Relaxed crystal structures

Hf3Ni3Zn3H2 (P-62m), relaxed in r2SCAN:
{"group": "P-62m", "cell": {"a": 6.813, "c": 3.471}, "sites": [["Hf", "3f", 0.4007, 0, 0], ["Ni", "1a", 0, 0, 0], ["Ni", "2d", "1/3", "2/3", 0.5], ["Zn", "3g", 0.7431, 0, 0.5], ["H", "2c", "1/3", "2/3", 0]]}

CoNiH2 (P4/mmm), relaxed in r2SCAN:
{"group": "P4/mmm", "cell": {"a": 2.625, "c": 3.704}, "sites": [["Co", "1a", 0, 0, 0], ["Ni", "1d", 0.5, 0.5, 0.5], ["H", "1b", 0, 0, 0.5], ["H", "1c", 0.5, 0.5, 0]]}

CoNiH2 (P4/mmm), no spin, relaxed in r2SCAN:
{"group": "P4/mmm", "cell": {"a": 2.587, "c": 3.661}, "sites": [["Co", "1a", 0, 0, 0], ["Ni", "1d", 0.5, 0.5, 0.5], ["H", "1b", 0, 0, 0.5], ["H", "1c", 0.5, 0.5, 0]]}

Ta2NiH (I4/mcm), relaxed in r2SCAN:
{"group": "I4/mcm", "cell": {"a": 6.253, "c": 4.984}, "sites": [["Ta", "8h", 0.1669, 0.6669, 0], ["Ni", "4a", 0, 0, 0.25], ["H", "4b", 0, 0.5, 0.25]]}

Ta2NiB2H (P4/mbm), relaxed in r2SCAN:
{"group": "P4/mbm", "cell": {"a": 5.846, "c": 3.337}, "sites": [["Ta", "4h", 0.1808, 0.6808, 0.5], ["Ni", "2a", 0, 0, 0], ["B", "4g", 0.3927, 0.8927, 0], ["H", "2b", 0, 0, 0.5]]}

Ta4NiB4H (Immm), relaxed in r2SCAN:
{"group": "Immm", "cell": {"a": 3.286, "b": 19.856, "c": 3.133}, "sites": [["Ta", "4g", 0, 0.4228, 0], ["Ta", "4h", 0, 0.2962, 0.5], ["Ni", "2a", 0, 0, 0], ["B", "4g", 0, 0.1153, 0], ["B", "4h", 0, 0.1661, 0.5], ["H", "2b", 0, 0.5, 0.5]]}

W4NiB4H (Immm), relaxed in r2SCAN:
{"group": "Immm", "cell": {"a": 3.214, "b": 19.261, "c": 3.075}, "sites": [["W", "4g", 0, 0.4213, 0], ["W", "4h", 0, 0.2955, 0.5], ["Ni", "2a", 0, 0, 0], ["B", "4g", 0, 0.1141, 0], ["B", "4h", 0, 0.1666, 0.5], ["H", "2b", 0, 0.5, 0.5]]}

Ta3NiB4H (Pmmm), relaxed in r2SCAN:
{"group": "Pmmm", "cell": {"a": 3.324, "b": 3.098, "c": 8.202}, "sites": [["Ni", "1a", 0, 0, 0], ["H", "1b", 0.5, 0, 0], ["Ta", "2t", 0.5, 0.5, 0.1849], ["Ta", "1d", 0.5, 0, 0.5], ["B", "2q", 0, 0, 0.2742], ["B", "2r", 0, 0.5, 0.3892]]}

Cr4NiB4H (Immm), relaxed in r2SCAN:
{"group": "Immm", "cell": {"a": 3.052, "b": 18.166, "c": 2.92}, "sites": [["Cr", "4g", 0, 0.4172, 0], ["Cr", "4h", 0, 0.2948, 0.5], ["Ni", "2a", 0, 0, 0], ["B", "4g", 0, 0.1177, 0], ["B", "4h", 0, 0.1723, 0.5], ["H", "2b", 0, 0.5, 0.5]]}

W3NiB3H (Cmcm), relaxed in r2SCAN:
{"group": "Cmcm", "cell": {"a": 3.199, "b": 8.758, "c": 10.679}, "sites": [["W", "8f", 0, 0.2848, 0.1068], ["W", "4c", 0, 0.011, 0.25], ["Ni", "4a", 0, 0, 0], ["B", "8f", 0, 0.5962, 0.0996], ["B", "4c", 0, 0.6985, 0.25], ["H", "4c", 0, 0.3993, 0.25]]}

Mo4NiH5 (I4/m), relaxed in r2SCAN:
{"group": "I4/m", "cell": {"a": 6.372, "c": 4.082}, "sites": [["Ni", "2a", 0, 0, 0], ["Mo", "8h", 0.2048, 0.4066, 0], ["H", "2b", 0, 0, 0.5], ["H", "8h", 0.2986, 0.0977, 0]]}

Cr4NiB4H (Imm2), relaxed in r2SCAN:
{"group": "Imm2", "cell": {"a": 2.989, "b": 18.364, "c": 2.943}, "sites": [["Cr", "4d", 0, 0.4154, 0], ["Cr", "4d", 0, 0.2942, 0.4983], ["Ni", "2a", 0, 0, -0.0076], ["B", "4d", 0, 0.118, -0.0032], ["B", "4d", 0, 0.1725, 0.499], ["H", "2b", 0, 0.5, 0.7023]]}

V4NiB4H (Imm2), relaxed in r2SCAN:
{"group": "Imm2", "cell": {"a": 3.091, "b": 18.565, "c": 2.952}, "sites": [["V", "4d", 0, 0.4195, 0], ["V", "4d", 0, 0.2948, 0.5001], ["Ni", "2a", 0, 0, -0.0037], ["B", "4d", 0, 0.1163, -0.001], ["B", "4d", 0, 0.1694, 0.4996], ["H", "2b", 0, 0.5, 0.5695]]}
